Relaxed structures: I4/m Ti5Te4(110) on P4/mmm MnIr(110)

2 cells of Ti5Te4(110) on 4 of MnIr(110), with [001] along [1-10]; the film is strained by +3.2% and +0.2% in the plane and −0.9% along its normal. The learned potential PET-MAD placed the film on the substrate, for up to three pairs of terminations. DFT then relaxed up to 6 Å on each side of the interface, with the rest of the substrate held and the rest of the film rigid, and the same atoms of each slab alone.

The interface (24 Ir, 24 Mn, 16 Te and 20 Ti atoms), relaxed in r2SCAN+rVV10:
84
Lattice="0 3.8584 0 -14.3928 0 0 0 0 38.4" pbc="T T F"
Ir -12.594 0 7.35
Ir -8.995 0 7.35
Ir -5.397 0 7.35
Ir -1.799 0 7.35
Mn -10.795 1.929 7.35
Mn -7.196 1.929 7.35
Mn -3.598 1.929 7.35
Mn 0 1.929 7.35
Mn -10.795 0 9.279
Mn -7.196 0 9.279
Mn -3.598 0 9.279
Mn 0 0 9.279
Ir -12.594 1.929 9.279
Ir -8.995 1.929 9.279
Ir -5.397 1.929 9.279
Ir -1.799 1.929 9.279
Ir -12.594 0 11.209
Ir -8.995 0 11.209
Ir -5.397 0 11.209
Ir -1.799 0 11.209
Mn -10.795 1.929 11.209
Mn -7.196 1.929 11.209
Mn -3.598 1.929 11.209
Mn 0 1.929 11.209
Mn -10.8 0.008 13.148
Mn -0.002 0.003 13.134
Ir -12.604 1.946 13.137
Ir -8.997 1.932 13.132
Ir -5.408 1.913 13.137
Ir -1.8 1.926 13.132
Mn -7.198 3.856 13.134
Mn -3.603 3.85 13.148
Ir -12.619 0.026 15.095
Ir -8.981 0.018 15.075
Mn -10.8 1.945 15.061
Mn -7.206 1.928 15.083
Mn -3.604 1.913 15.061
Mn -0.009 1.931 15.082
Ir -5.423 3.833 15.095
Ir -1.784 3.84 15.075
Mn -10.815 0.033 16.915
Ir -1.814 1.906 16.932
Ir -9.011 1.952 16.933
Mn -3.617 3.825 16.915
Ir -12.576 1.903 17.016
Ir -5.379 1.956 17.016
Mn -7.183 0.008 17.11
Mn -14.38 3.85 17.11
Ti -12.119 0.87 19.259
Te -2.795 1.034 19.259
Te -9.99 2.83 19.259
Ti -4.923 2.993 19.258
Te -6.822 0.998 19.993
Te -14.019 2.865 19.993
Ti -9.343 0.922 21.198
Ti -2.149 2.944 21.198
Ti -4.407 0.98 21.596
Ti -11.603 2.881 21.596
Ti -13.794 0.96 22.023
Ti -6.598 2.901 22.023
Te -1.968 0.994 23.177
Te -9.165 2.874 23.177
Ti -11.156 0.972 23.763
Ti -3.959 2.901 23.763
Te -5.981 0.963 23.999
Te -13.177 2.892 23.999
Te -10.023 0.965 26.306
Te -2.827 2.894 26.306
Ti -4.851 0.959 26.54
Ti -12.047 2.888 26.54
Te -14.055 0.96 27.13
Te -6.858 2.889 27.13
Ti -2.198 0.964 28.269
Ti -9.394 2.893 28.269
Ti -11.627 0.964 28.647
Ti -4.431 2.894 28.647
Ti -6.661 0.961 29.16
Ti -13.858 2.89 29.16
Te -9.194 0.962 30.314
Te -1.998 2.891 30.314
Ti -4.013 0.965 30.558
Ti -11.21 2.894 30.558
Te -13.154 0.962 31.114
Te -5.958 2.891 31.114

The strained slab of I4/m Ti5Te4(110) alone (16 Te and 20 Ti atoms), relaxed in r2SCAN+rVV10:
36
Lattice="0 3.8584 0 -14.3928 0 0 0 0 25.6" pbc="T T F"
Te -2.961 0.97 6.849
Te -10.158 2.899 6.849
Ti -12.109 0.968 7.427
Ti -4.913 2.897 7.427
Te -6.896 0.968 7.629
Te -14.092 2.898 7.629
Ti -9.396 0.971 8.782
Ti -2.199 2.9 8.782
Ti -4.496 0.971 9.301
Ti -11.692 2.9 9.301
Ti -13.955 0.968 9.667
Ti -6.758 2.897 9.668
Te -2.079 0.971 10.799
Te -9.275 2.901 10.799
Ti -11.28 0.974 11.399
Ti -4.084 2.903 11.399
Te -6.106 0.965 11.635
Te -13.302 2.895 11.635
Te -10.148 0.967 13.942
Te -2.951 2.896 13.942
Ti -4.976 0.961 14.176
Ti -12.172 2.89 14.176
Te -14.18 0.962 14.766
Te -6.983 2.892 14.766
Ti -2.322 0.966 15.905
Ti -9.519 2.895 15.905
Ti -11.752 0.967 16.283
Ti -4.556 2.896 16.283
Ti -6.786 0.963 16.795
Ti -13.983 2.892 16.795
Te -9.319 0.964 17.95
Te -2.123 2.893 17.95
Ti -4.138 0.967 18.193
Ti -11.335 2.896 18.193
Te -13.279 0.964 18.75
Te -6.083 2.893 18.75
